Relaxed surfaces of Ti2MgO5 (C2/c)

Miller indices refer to the conventional cell with roughly a = 10.1 Å, b = 5.1 Å, c = 7.1 Å, beta = 110.5°. A slab's termination, or an adsorbate's site, needn't be the most stable one. Unless it was free, the lattice is the bulk crystal's, which may come from another functional.

A (10-1) slab with H2O added as an adsorbate (2 H, 12 Mg, 61 O and 24 Ti atoms), relaxed in r2SCAN+U with the first 30 atoms held:
99
Lattice="10.0231 0 0 0 10.2595 0 0 0 24.5542" pbc="T T F"
O 0.204 1.06 6.198
O 5.216 6.626 6.183
O 1.273 8.26 6.833
O 1.553 3.311 6.923
O 6.557 4.372 6.889
O 6.282 9.7 6.865
Ti 9.838 2.36 7.2
Ti 4.806 5.328 7.176
O 3.047 0.806 7.348
O 8.043 6.885 7.31
O 7.899 1.774 7.548
O 2.874 5.918 7.508
O 9.271 4.35 7.636
Mg 6.151 7.737 7.625
Ti 9.623 7.789 7.562
Mg 1.147 10.22 7.628
Ti 4.625 10.161 7.61
O 4.262 3.352 7.656
Mg 6.136 2.715 7.933
Mg 1.125 4.972 7.942
O 4.129 8.467 7.966
O 9.147 9.46 7.977
Ti 2.706 2.592 8.144
Ti 7.706 5.098 8.089
Ti 7.538 0.135 8.228
Ti 2.512 7.563 8.166
O 0.692 1.688 8.717
O 5.689 5.993 8.699
O 5.591 0.921 8.784
O 0.57 6.79 8.758
O 6.845 3.747 9.431
O 6.688 8.872 9.371
O 1.682 9.071 9.351
O 1.818 3.963 9.454
O 2.976 1.787 10.049
O 8.012 5.95 10.026
O 7.89 0.752 10.115
O 2.896 6.896 10.067
Ti 0.931 2.643 10.511
Ti 5.948 5.065 10.485
Ti 0.928 7.785 10.592
Ti 5.956 10.157 10.632
O 9.344 3.438 10.814
O 4.346 4.27 10.785
O 9.308 8.556 10.814
O 4.286 9.394 10.775
Mg 2.431 0.022 10.957
Mg 7.464 2.573 11.045
Mg 7.457 7.693 11.008
Mg 2.46 5.109 11.087
O 5.609 6.846 11.225
O 0.558 0.856 11.271
O 5.59 1.683 11.315
O 0.611 6.006 11.257
Ti 3.971 7.599 11.437
Ti 3.961 2.489 11.543
Ti 8.964 5.254 11.476
Ti 8.989 0.062 11.571
O 1.939 3.332 11.996
O 7.043 4.381 11.96
O 2.001 8.501 11.97
O 6.925 9.431 12.043
O 3.074 1.161 12.598
O 8.087 1.378 12.647
O 3.207 6.318 12.675
O 8.197 6.549 12.65
O 4.219 3.432 13.331
O 4.311 8.586 13.308
O 9.329 4.273 13.437
O 9.244 9.396 13.362
Ti 2.361 7.81 13.839
Ti 2.179 2.54 13.904
Ti 7.396 5 13.875
Ti 7.202 0.049 13.961
O 0.734 6.876 13.982
Mg 3.758 0.156 14.11
Mg 8.802 2.426 14.14
O 5.745 5.951 14.059
Mg 8.708 7.663 14.321
O 5.643 0.786 14.427
O 0.644 1.725 14.4
Mg 3.749 5.163 14.36
O 7.013 3.353 14.549
Ti 5.272 7.594 14.52
O 2.007 9.448 14.546
O 1.857 4.321 14.67
Ti 0.284 5.306 14.698
O 6.848 8.523 14.727
Ti 5.075 2.783 14.863
Ti 0.082 10.028 14.885
O 3.336 1.82 15.13
O 8.383 0.728 15.187
O 8.497 5.823 15.189
O 3.56 7.102 15.217
O 4.66 4.094 15.847
O 9.749 8.65 15.86
O 0.722 6.189 16.619
H 0.345 7.111 16.556
H 1.669 6.301 16.785

A (10-1) slab with H2O added as an adsorbate (2 H, 12 Mg, 61 O and 24 Ti atoms), relaxed in r2SCAN+U with the first 30 atoms held:
99
Lattice="10.0231 0 0 0 10.2595 0 0 0 24.5542" pbc="T T F"
O 0.204 1.06 6.198
O 5.216 6.626 6.183
O 1.273 8.26 6.833
O 1.553 3.311 6.923
O 6.557 4.372 6.889
O 6.282 9.7 6.865
Ti 9.838 2.36 7.2
Ti 4.806 5.328 7.176
O 3.047 0.806 7.348
O 8.043 6.885 7.31
O 7.899 1.774 7.548
O 2.874 5.918 7.508
O 9.271 4.35 7.636
Mg 6.151 7.737 7.625
Ti 9.623 7.789 7.562
Mg 1.147 10.22 7.628
Ti 4.625 10.161 7.61
O 4.262 3.352 7.656
Mg 6.136 2.715 7.933
Mg 1.125 4.972 7.942
O 4.129 8.467 7.966
O 9.147 9.46 7.977
Ti 2.706 2.592 8.144
Ti 7.706 5.098 8.089
Ti 7.538 0.135 8.228
Ti 2.512 7.563 8.166
O 0.692 1.688 8.717
O 5.689 5.993 8.699
O 5.591 0.921 8.784
O 0.57 6.79 8.758
O 6.843 3.755 9.433
O 6.682 8.872 9.364
O 1.683 9.073 9.353
O 1.831 3.951 9.455
O 8 5.961 10.03
O 7.904 0.761 10.089
O 2.979 1.764 10.069
O 2.897 6.9 10.071
Ti 0.932 2.63 10.51
Ti 5.927 5.072 10.482
Ti 0.942 7.791 10.594
Ti 5.945 10.157 10.619
O 9.344 3.447 10.757
O 4.339 4.253 10.79
O 9.313 8.551 10.81
O 4.29 9.39 10.798
Mg 2.447 0.006 11.018
Mg 7.458 2.578 11.028
Mg 7.453 7.702 11.026
Mg 2.465 5.109 11.08
O 5.614 6.833 11.245
O 0.586 0.862 11.274
O 5.592 1.696 11.292
O 0.598 5.994 11.271
Ti 8.959 5.236 11.447
Ti 8.998 0.068 11.545
Ti 3.954 2.463 11.531
Ti 3.97 7.582 11.485
O 1.961 3.321 12.011
O 7.01 4.405 11.978
O 1.996 8.492 11.971
O 6.956 9.457 12.001
O 8.123 1.416 12.598
O 3.13 1.171 12.685
O 3.201 6.292 12.656
O 8.187 6.538 12.699
O 9.345 4.241 13.288
O 4.301 8.573 13.337
O 9.239 9.44 13.341
O 4.3 3.483 13.357
Ti 7.27 0.047 13.909
Ti 2.2 2.542 13.916
Ti 7.304 5.145 13.859
Ti 2.341 7.81 13.882
O 0.702 6.912 14.034
Mg 8.762 2.471 14.114
Mg 3.807 0.116 14.342
O 5.699 0.937 14.256
O 0.649 1.814 14.424
Mg 3.774 5.218 14.381
O 5.785 6.049 14.369
Mg 8.767 7.681 14.402
Ti 0.266 5.231 14.477
O 6.981 3.432 14.562
O 6.921 8.566 14.602
O 1.981 9.473 14.557
Ti 5.154 2.706 14.74
O 1.875 4.33 14.679
Ti 5.195 7.844 14.751
Ti 0.092 10.082 14.876
O 8.366 0.801 15.145
O 3.421 1.903 15.171
O 8.617 5.724 15.209
O 3.419 7.016 15.174
O 9.679 8.786 15.864
O 4.679 4.096 15.976
O 4.629 9.214 15.969
H 5.398 4.587 16.383
H 3.894 8.945 16.532

A (10-1) slab with NH3 added as an adsorbate (3 H, 12 Mg, 1 N, 60 O and 24 Ti atoms), relaxed in r2SCAN+U with the first 30 atoms held:
100
Lattice="10.0231 0 0 0 10.2595 0 0 0 24.5542" pbc="T T F"
O 0.204 1.06 6.198
O 5.216 6.626 6.183
O 1.273 8.26 6.833
O 1.553 3.311 6.923
O 6.557 4.372 6.889
O 6.282 9.7 6.865
Ti 9.838 2.36 7.2
Ti 4.806 5.328 7.176
O 3.047 0.806 7.348
O 8.043 6.885 7.31
O 7.899 1.774 7.548
O 2.874 5.918 7.508
O 9.271 4.35 7.636
Mg 6.151 7.737 7.625
Ti 9.623 7.789 7.562
Mg 1.147 10.22 7.628
Ti 4.625 10.161 7.61
O 4.262 3.352 7.656
Mg 6.136 2.715 7.933
Mg 1.125 4.972 7.942
O 4.129 8.467 7.966
O 9.147 9.46 7.977
Ti 2.706 2.592 8.144
Ti 7.706 5.098 8.089
Ti 7.538 0.135 8.228
Ti 2.512 7.563 8.166
O 0.692 1.688 8.717
O 5.689 5.993 8.699
O 5.591 0.921 8.784
O 0.57 6.79 8.758
O 6.839 3.754 9.428
O 6.676 8.866 9.37
O 1.689 9.075 9.357
O 1.828 3.959 9.451
O 8.001 5.966 10.01
O 7.89 0.745 10.102
O 2.975 1.781 10.058
O 2.906 6.909 10.086
Ti 0.937 2.633 10.507
Ti 5.923 5.079 10.468
Ti 0.956 7.797 10.612
Ti 5.954 10.146 10.63
O 9.339 3.442 10.743
O 4.339 4.263 10.783
O 9.317 8.545 10.812
O 4.292 9.39 10.835
Mg 2.438 0.014 10.976
Mg 7.461 2.563 11.021
Mg 7.458 7.693 11.027
Mg 2.466 5.111 11.076
O 5.609 6.835 11.242
O 0.565 0.859 11.27
O 5.585 1.686 11.313
O 0.615 5.995 11.266
Ti 8.973 5.24 11.413
Ti 3.962 2.486 11.542
Ti 3.966 7.588 11.509
Ti 8.996 0.051 11.569
O 7.031 4.381 11.943
O 1.933 3.334 12.003
O 2.008 8.499 11.992
O 6.935 9.429 12.029
O 3.076 1.163 12.616
O 8.086 1.378 12.618
O 3.192 6.293 12.682
O 8.23 6.517 12.668
O 4.217 3.439 13.346
O 9.32 4.214 13.278
O 9.253 9.404 13.343
O 4.315 8.547 13.44
Ti 7.376 4.997 13.8
Ti 7.208 0.031 13.945
Ti 2.185 2.516 13.907
Ti 2.399 7.815 13.932
Mg 3.781 0.14 14.117
Mg 8.78 2.409 14.116
O 5.761 5.945 14.073
O 0.745 6.9 14.061
O 5.655 0.803 14.429
O 0.632 1.765 14.404
Mg 3.71 5.153 14.369
Mg 8.777 7.653 14.356
O 7.015 3.364 14.513
Ti 0.261 5.227 14.462
O 2.013 9.468 14.593
O 1.831 4.3 14.706
Ti 5.323 7.539 14.711
O 6.901 8.505 14.666
Ti 5.08 2.78 14.857
Ti 0.085 10.044 14.881
O 3.354 1.823 15.145
O 8.359 0.75 15.163
O 8.608 5.702 15.193
O 3.487 7.011 15.231
O 4.712 4.11 15.867
O 9.669 8.737 15.863
H 5.438 5.891 16.753
N 5.727 6.877 16.772
H 6.709 6.924 17.023
H 5.184 7.338 17.494

A (10-1) slab with NH3 added as an adsorbate (3 H, 12 Mg, 1 N, 60 O and 24 Ti atoms), relaxed in r2SCAN+U with the first 30 atoms held:
100
Lattice="10.0231 0 0 0 10.2595 0 0 0 24.5542" pbc="T T F"
O 0.204 1.06 6.198
O 5.216 6.626 6.183
O 1.273 8.26 6.833
O 1.553 3.311 6.923
O 6.557 4.372 6.889
O 6.282 9.7 6.865
Ti 9.838 2.36 7.2
Ti 4.806 5.328 7.176
O 3.047 0.806 7.348
O 8.043 6.885 7.31
O 7.899 1.774 7.548
O 2.874 5.918 7.508
O 9.271 4.35 7.636
Mg 6.151 7.737 7.625
Ti 9.623 7.789 7.562
Mg 1.147 10.22 7.628
Ti 4.625 10.161 7.61
O 4.262 3.352 7.656
Mg 6.136 2.715 7.933
Mg 1.125 4.972 7.942
O 4.129 8.467 7.966
O 9.147 9.46 7.977
Ti 2.706 2.592 8.144
Ti 7.706 5.098 8.089
Ti 7.538 0.135 8.228
Ti 2.512 7.563 8.166
O 0.692 1.688 8.717
O 5.689 5.993 8.699
O 5.591 0.921 8.784
O 0.57 6.79 8.758
O 6.846 3.749 9.43
O 6.687 8.871 9.37
O 1.683 9.071 9.353
O 1.819 3.964 9.454
O 2.977 1.785 10.046
O 8.013 5.953 10.029
O 7.89 0.75 10.112
O 2.895 6.896 10.069
Ti 0.932 2.642 10.509
Ti 5.95 5.069 10.486
Ti 0.93 7.786 10.598
Ti 5.958 10.155 10.631
O 9.346 3.442 10.811
O 4.348 4.272 10.783
O 9.31 8.555 10.813
O 4.285 9.393 10.772
Mg 2.431 0.021 10.958
Mg 7.467 2.573 11.038
Mg 7.46 7.694 11.013
Mg 2.461 5.11 11.089
O 5.61 6.847 11.228
O 0.559 0.856 11.274
O 5.593 1.684 11.31
O 0.615 6.009 11.275
Ti 3.969 7.6 11.438
Ti 3.965 2.49 11.535
Ti 8.964 5.255 11.478
Ti 8.991 0.059 11.572
O 1.945 3.33 11.988
O 7.046 4.385 11.958
O 1.997 8.498 11.979
O 6.925 9.429 12.042
O 3.079 1.162 12.595
O 8.085 1.38 12.638
O 3.209 6.324 12.682
O 8.212 6.552 12.662
O 4.23 3.431 13.326
O 4.317 8.595 13.3
O 9.326 4.266 13.429
O 9.241 9.399 13.361
Ti 2.187 2.538 13.893
Ti 7.399 5.006 13.876
Ti 2.379 7.819 13.862
Ti 7.21 0.053 13.961
Mg 3.767 0.161 14.107
Mg 8.797 2.43 14.125
O 5.749 5.946 14.053
O 0.756 6.893 14.086
O 5.647 0.791 14.426
O 0.643 1.755 14.41
Mg 3.763 5.167 14.353
Mg 8.73 7.668 14.36
Ti 5.288 7.601 14.502
O 7.013 3.357 14.552
O 1.88 4.321 14.631
O 2.017 9.46 14.55
Ti 0.295 5.28 14.687
O 6.858 8.526 14.739
Ti 5.078 2.784 14.858
Ti 0.089 10.05 14.878
O 3.341 1.822 15.129
O 8.375 0.752 15.179
O 8.492 5.814 15.197
O 3.593 7.118 15.22
O 4.658 4.091 15.851
O 9.725 8.72 15.878
N 0.688 5.894 16.771
H 0.427 6.887 16.761
H 1.663 5.819 17.044
H 0.116 5.445 17.476

A (10-1) slab with NH3 added as an adsorbate (3 H, 12 Mg, 1 N, 60 O and 24 Ti atoms), relaxed in r2SCAN+U with the first 30 atoms held:
100
Lattice="10.0231 0 0 0 10.2595 0 0 0 24.5542" pbc="T T F"
O 0.204 1.06 6.198
O 5.216 6.626 6.183
O 1.273 8.26 6.833
O 1.553 3.311 6.923
O 6.557 4.372 6.889
O 6.282 9.7 6.865
Ti 9.838 2.36 7.2
Ti 4.806 5.328 7.176
O 3.047 0.806 7.348
O 8.043 6.885 7.31
O 7.899 1.774 7.548
O 2.874 5.918 7.508
O 9.271 4.35 7.636
Mg 6.151 7.737 7.625
Ti 9.623 7.789 7.562
Mg 1.147 10.22 7.628
Ti 4.625 10.161 7.61
O 4.262 3.352 7.656
Mg 6.136 2.715 7.933
Mg 1.125 4.972 7.942
O 4.129 8.467 7.966
O 9.147 9.46 7.977
Ti 2.706 2.592 8.144
Ti 7.706 5.098 8.089
Ti 7.538 0.135 8.228
Ti 2.512 7.563 8.166
O 0.692 1.688 8.717
O 5.689 5.993 8.699
O 5.591 0.921 8.784
O 0.57 6.79 8.758
O 6.843 3.755 9.433
O 6.682 8.872 9.363
O 1.682 9.074 9.352
O 1.832 3.951 9.454
O 8 5.962 10.029
O 7.905 0.762 10.088
O 2.978 1.763 10.071
O 2.896 6.903 10.072
Ti 0.933 2.63 10.51
Ti 5.926 5.073 10.482
Ti 0.943 7.791 10.592
Ti 5.941 10.157 10.617
O 9.344 3.448 10.754
O 4.34 4.251 10.788
O 9.312 8.552 10.809
O 4.289 9.393 10.796
Mg 2.447 0.006 11.021
Mg 7.459 2.578 11.026
Mg 7.453 7.703 11.025
Mg 2.467 5.11 11.078
O 5.613 6.834 11.249
O 0.586 0.863 11.276
O 5.593 1.695 11.295
O 0.599 5.993 11.271
Ti 8.96 5.236 11.444
Ti 8.999 0.067 11.542
Ti 3.953 2.462 11.533
Ti 3.969 7.584 11.492
O 1.961 3.32 12.011
O 7.011 4.404 11.976
O 1.992 8.495 11.97
O 6.954 9.458 12
O 8.122 1.417 12.596
O 3.134 1.173 12.693
O 3.203 6.29 12.654
O 8.188 6.538 12.698
O 9.344 4.24 13.284
O 4.279 8.581 13.341
O 9.234 9.442 13.341
O 4.299 3.487 13.351
Ti 7.269 0.048 13.899
Ti 2.2 2.539 13.918
Ti 7.314 5.137 13.856
Ti 2.342 7.827 13.881
O 0.703 6.919 14.031
Mg 8.765 2.47 14.114
O 5.701 0.938 14.284
Mg 3.804 0.109 14.375
O 0.648 1.814 14.428
Mg 3.765 5.218 14.378
O 5.797 6.027 14.374
Mg 8.763 7.682 14.401
Ti 0.27 5.237 14.468
O 6.985 3.426 14.562
O 6.918 8.574 14.601
O 1.968 9.482 14.56
Ti 5.156 2.715 14.733
O 1.876 4.332 14.677
Ti 5.196 7.816 14.743
Ti 0.085 10.083 14.88
O 8.36 0.802 15.147
O 3.423 1.912 15.177
O 8.625 5.722 15.208
O 3.42 7.026 15.167
O 9.668 8.787 15.869
O 4.68 4.099 15.976
N 4.682 9.165 16.104
H 5.404 4.605 16.354
H 5.405 9.687 16.585
H 3.953 8.917 16.76

A (10-1) slab (12 Mg, 60 O and 24 Ti atoms), relaxed in r2SCAN+U with the first 30 atoms held:
96
Lattice="10.0231 0 0 0 10.2595 0 0 0 24.5542" pbc="T T F"
O 0.204 1.06 6.198
O 5.216 6.626 6.183
O 1.273 8.26 6.833
O 1.553 3.311 6.923
O 6.557 4.372 6.889
O 6.282 9.7 6.865
Ti 9.838 2.36 7.2
Ti 4.806 5.328 7.176
O 3.047 0.806 7.348
O 8.043 6.885 7.31
O 7.899 1.774 7.548
O 2.874 5.918 7.508
O 9.271 4.35 7.636
Mg 6.151 7.737 7.625
Ti 9.623 7.789 7.562
Mg 1.147 10.22 7.628
Ti 4.625 10.161 7.61
O 4.262 3.352 7.656
Mg 6.136 2.715 7.933
Mg 1.125 4.972 7.942
O 4.129 8.467 7.966
O 9.147 9.46 7.977
Ti 2.706 2.592 8.144
Ti 7.706 5.098 8.089
Ti 7.538 0.135 8.228
Ti 2.512 7.563 8.166
O 0.692 1.688 8.717
O 5.689 5.993 8.699
O 5.591 0.921 8.784
O 0.57 6.79 8.758
O 6.841 3.754 9.43
O 6.685 8.866 9.37
O 1.686 9.07 9.356
O 1.826 3.964 9.452
O 8.005 5.969 10.015
O 7.888 0.742 10.11
O 2.974 1.79 10.055
O 2.899 6.894 10.074
Ti 0.94 2.639 10.507
Ti 5.933 5.077 10.474
Ti 0.941 7.79 10.604
Ti 5.961 10.149 10.631
O 9.341 3.444 10.743
O 4.345 4.273 10.783
O 9.316 8.546 10.814
O 4.287 9.391 10.774
Mg 2.437 0.021 10.966
Mg 7.466 2.565 11.027
Mg 7.465 7.695 11.026
Mg 2.471 5.108 11.089
O 5.616 6.844 11.242
O 0.563 0.858 11.273
O 5.59 1.686 11.313
O 0.621 5.999 11.282
Ti 8.969 5.241 11.425
Ti 3.968 2.491 11.548
Ti 3.967 7.599 11.452
Ti 8.998 0.053 11.582
O 7.043 4.387 11.946
O 1.935 3.34 12.001
O 2.01 8.496 11.982
O 6.927 9.421 12.041
O 3.081 1.166 12.604
O 8.09 1.376 12.627
O 3.222 6.319 12.699
O 8.247 6.523 12.686
O 4.217 3.442 13.34
O 9.34 4.207 13.272
O 4.338 8.6 13.298
O 9.242 9.397 13.358
Ti 7.394 4.994 13.828
Ti 2.202 2.537 13.911
Ti 2.397 7.827 13.89
Ti 7.226 0.032 13.966
Mg 3.783 0.159 14.113
Mg 8.796 2.414 14.123
O 5.785 5.929 14.078
O 0.78 6.923 14.089
O 5.661 0.78 14.421
O 0.647 1.778 14.401
Ti 0.284 5.229 14.443
Mg 3.761 5.17 14.427
Mg 8.78 7.653 14.431
O 7.034 3.356 14.51
Ti 5.31 7.6 14.493
O 2.036 9.471 14.55
O 1.861 4.324 14.708
O 6.889 8.504 14.747
Ti 5.093 2.771 14.856
Ti 0.102 10.061 14.88
O 3.356 1.819 15.133
O 8.375 0.757 15.168
O 8.652 5.689 15.19
O 3.636 7.13 15.223
O 4.705 4.071 15.858
O 9.717 8.762 15.873
